Relaxed structures from a DFT study of Cu at the Σ11 (113)[1-10] symmetric tilt grain boundary in fcc Rh

They can include metastable forms and reference structures, such as a clean host or a free molecule. Learned potentials proposed many of the starting structures, and made any amorphous part.

A bicrystal and its third vector (CuRh167), relaxed in r2SCAN:
168
Lattice="9.4061 4.4566 0 0 8.9132 0 -0.0001 0 27.7303" pbc="T T T"
Rh 1.343 3.234 0
Rh 4.03 3.234 0
Rh 6.718 3.234 0.001
Rh -0.001 7.691 -0.002
Rh 2.687 7.691 -0.002
Rh 5.375 7.691 0.001
Rh 8.062 7.691 0
Rh 1.343 5.666 1.266
Rh 4.031 5.666 1.266
Rh 6.718 5.665 1.268
Rh 9.405 5.666 1.268
Rh 2.687 10.122 1.268
Rh 5.375 10.122 1.268
Rh 8.061 10.122 1.266
Rh 2.687 3.648 2.325
Rh 5.374 3.648 2.327
Rh 1.343 8.103 2.324
Rh 4.031 8.103 2.325
Rh 6.718 8.105 2.327
Rh 9.405 8.104 2.325
Rh 8.061 12.56 2.325
Rh 1.343 1.625 3.505
Rh 0 6.081 3.507
Rh 2.687 6.081 3.506
Rh 5.375 6.082 3.508
Rh 8.061 6.082 3.507
Rh 4.032 10.539 3.507
Rh 6.717 10.539 3.508
Rh 1.343 4.048 4.646
Rh 4.031 4.049 4.644
Rh 6.718 4.05 4.646
Rh -0.001 8.505 4.643
Rh 2.687 8.505 4.643
Rh 5.375 8.506 4.646
Rh 8.062 8.506 4.644
Rh 0 2.024 5.787
Rh 2.686 2.024 5.787
Rh 1.343 6.481 5.79
Rh 4.032 6.48 5.789
Rh 6.722 6.483 5.798
Rh 5.37 10.939 5.798
Rh 8.061 10.937 5.789
Rh 0 4.456 6.937
Rh 2.686 4.456 6.937
Rh 5.375 4.456 6.936
Rh 8.064 4.456 6.932
Rh 1.343 8.913 6.935
Rh 4.029 8.913 6.932
Rh 6.717 8.913 6.936
Rh 1.343 2.433 8.084
Rh 4.03 2.431 8.08
Rh 2.688 6.887 8.08
Rh 5.374 6.887 8.081
Rh 8.062 6.887 8.08
Rh 6.718 11.344 8.081
Rh 9.404 11.344 8.08
Rh 0.003 0.41 9.224
Rh 1.343 4.87 9.24
Rh 4.031 4.863 9.226
Rh 6.723 4.856 9.23
Rh 2.684 9.323 9.224
Rh 5.369 9.312 9.23
Rh 8.061 9.319 9.226
Rh 0.006 2.835 10.36
Rh 2.68 2.835 10.36
Rh 5.369 2.832 10.361
Rh 1.343 7.289 10.37
Rh 4.029 7.288 10.363
Rh 6.723 7.288 10.361
Rh 8.064 11.745 10.363
Rh 1.343 0.809 11.543
Rh 0 5.267 11.543
Rh 2.686 5.267 11.543
Rh 5.373 5.266 11.542
Rh 8.072 5.277 11.543
Rh 4.02 9.734 11.543
Rh 6.719 9.723 11.542
Cu 1.343 3.244 12.594
Rh 4.021 3.245 12.596
Rh 6.713 3.25 12.597
Rh 2.692 7.706 12.604
Rh 5.379 7.707 12.597
Rh 8.071 7.702 12.596
Rh 9.4 12.163 12.604
Rh 0 1.23 13.863
Rh 1.343 5.682 13.872
Rh 4.029 5.669 13.857
Rh 6.72 5.676 13.865
Rh 2.686 10.143 13.863
Rh 5.372 10.132 13.865
Rh 8.063 10.125 13.857
Rh 4.031 3.246 15.127
Rh 6.718 3.245 15.131
Rh 1.343 3.255 15.104
Rh 2.692 7.703 15.131
Rh 5.374 7.702 15.131
Rh 8.062 7.703 15.127
Rh 9.401 12.159 15.131
Rh 1.343 0.815 16.168
Rh 0.003 5.266 16.18
Rh 2.683 5.266 16.18
Rh 5.375 5.265 16.186
Rh 8.063 5.264 16.187
Rh 4.029 9.72 16.187
Rh 6.717 9.721 16.186
Rh 0.001 2.832 17.362
Rh 2.685 2.832 17.362
Rh 5.374 2.831 17.365
Rh 1.343 7.286 17.367
Rh 4.031 7.287 17.369
Rh 6.718 7.287 17.365
Rh 8.061 11.743 17.369
Rh 0.002 0.406 18.503
Rh 1.343 4.864 18.503
Rh 4.03 4.863 18.504
Rh 6.719 4.863 18.505
Rh 2.684 9.319 18.503
Rh 5.373 9.32 18.505
Rh 8.062 9.32 18.504
Rh 1.343 2.431 19.645
Rh 4.026 2.432 19.643
Rh 2.687 6.888 19.649
Rh 8.066 6.889 19.643
Rh 9.405 11.345 19.649
Rh 5.376 6.887 19.65
Rh 6.716 11.344 19.65
Rh 0 4.457 20.795
Rh 2.686 4.457 20.795
Rh 5.374 4.456 20.794
Rh 8.062 4.457 20.795
Rh 1.343 8.913 20.795
Rh 4.03 8.913 20.795
Rh 6.718 8.913 20.794
Rh -0.001 2.025 21.94
Rh 2.687 2.025 21.94
Rh 1.343 6.48 21.941
Rh 4.03 6.479 21.941
Rh 6.719 6.48 21.939
Rh 5.373 10.937 21.939
Rh 8.062 10.936 21.941
Rh 1.343 4.048 23.085
Rh 4.03 4.048 23.085
Rh 6.718 4.048 23.084
Rh 0 8.505 23.085
Rh 2.687 8.505 23.085
Rh 5.374 8.504 23.084
Rh 8.062 8.505 23.085
Rh 1.343 1.626 24.223
Rh -0.001 6.082 24.224
Rh 2.687 6.082 24.224
Rh 5.374 6.081 24.225
Rh 8.062 6.081 24.223
Rh 4.03 10.538 24.223
Rh 6.718 10.537 24.225
Rh -0.001 3.646 25.405
Rh 2.687 3.646 25.405
Rh 5.374 3.647 25.405
Rh 1.343 8.103 25.405
Rh 4.031 8.103 25.404
Rh 6.718 8.103 25.405
Rh 8.061 12.56 25.404
Rh 1.343 5.664 26.463
Rh 4.031 5.664 26.462
Rh 6.718 5.665 26.463
Rh 9.405 5.664 26.463
Rh 2.687 10.121 26.463
Rh 5.374 10.122 26.463
Rh 8.061 10.121 26.462

A bicrystal and its third vector (CuRh71), relaxed in r2SCAN:
72
Lattice="4.0312 4.4566 0.0003 -4.0312 4.4566 0.0006 -0.0009 0.0029 27.7159" pbc="T T T"
Rh -1.343 3.239 0.001
Rh 1.344 3.237 0.002
Rh 0 7.695 0.002
Rh 0 1.212 1.267
Rh -1.343 5.668 1.268
Rh 1.344 5.669 1.269
Rh -2.687 3.649 2.329
Rh -0.001 3.65 2.328
Rh 2.688 3.65 2.328
Rh -1.345 1.627 3.509
Rh 1.344 1.628 3.508
Rh 0.002 6.084 3.509
Rh -1.344 4.05 4.646
Rh 1.344 4.051 4.647
Rh 0.001 8.507 4.646
Rh 0 2.026 5.789
Rh -1.343 6.482 5.79
Rh 1.344 6.483 5.808
Rh -2.687 4.459 6.938
Rh 0 4.458 6.937
Rh 2.687 4.458 6.937
Rh -1.342 2.432 8.082
Rh 1.344 2.431 8.084
Rh -0.002 6.888 8.082
Rh 0.004 0.409 9.228
Rh -1.347 4.866 9.229
Rh 1.344 4.855 9.245
Rh 0.004 2.838 10.364
Rh -1.348 7.295 10.364
Rh 1.344 7.29 10.365
Rh -2.688 5.264 11.539
Rh -0.004 5.282 11.541
Rh 2.691 5.282 11.542
Rh -1.344 3.249 12.597
Cu 1.343 3.25 12.587
Rh 0.001 7.706 12.597
Rh 0.001 1.226 13.849
Rh -1.346 5.683 13.85
Rh 1.343 5.679 13.87
Rh -1.34 3.252 15.118
Rh 1.343 3.255 15.093
Rh -0.006 7.708 15.118
Rh -2.688 5.276 16.161
Rh 0.003 5.268 16.171
Rh 2.683 5.268 16.171
Rh 0.001 2.837 17.353
Rh -1.347 7.294 17.354
Rh 1.343 7.291 17.351
Rh 0.002 0.412 18.49
Rh -1.347 4.868 18.491
Rh 1.343 4.87 18.491
Rh -1.341 2.438 19.63
Rh 1.343 2.436 19.635
Rh -0.005 6.894 19.631
Rh -2.688 4.461 20.783
Rh -0.001 4.463 20.782
Rh 2.686 4.463 20.782
Rh -0.002 2.03 21.928
Rh -1.344 6.486 21.929
Rh 1.343 6.487 21.925
Rh -1.345 4.054 23.071
Rh 1.343 4.054 23.07
Rh -0.001 8.51 23.071
Rh -1.345 1.631 24.212
Rh 1.343 1.632 24.211
Rh -0.001 6.088 24.213
Rh -2.689 3.655 25.391
Rh -0.001 3.654 25.39
Rh 2.686 3.654 25.391
Rh -0.002 1.215 26.452
Rh -1.344 5.672 26.453
Rh 1.342 5.671 26.452

A bicrystal and its third vector (CuRh23), relaxed in r2SCAN:
24
Lattice="2.6874 0 0 1.3437 4.4566 0.0028 -0.0001 0.0177 27.632" pbc="T T T"
Rh 1.343 3.235 0.003
Rh 2.686 1.211 1.271
Rh 2.686 3.649 2.332
Rh 1.342 1.626 3.512
Rh 1.342 4.052 4.647
Rh 2.686 2.027 5.802
Rh 2.686 4.458 6.939
Rh 1.342 2.428 8.077
Rh 2.686 0.404 9.246
Rh 2.686 2.845 10.353
Rh 1.342 0.83 11.532
Cu 1.342 3.262 12.545
Rh 2.686 1.255 13.79
Rh 1.342 3.287 15.032
Rh 1.342 0.845 16.079
Rh 2.686 2.867 17.281
Rh 2.686 0.442 18.411
Rh 1.342 2.468 19.547
Rh 1.342 0.038 20.704
Rh 2.686 2.059 21.847
Rh 1.342 4.083 22.989
Rh 1.342 1.661 24.132
Rh 2.686 3.682 25.309
Rh 2.686 1.242 26.369
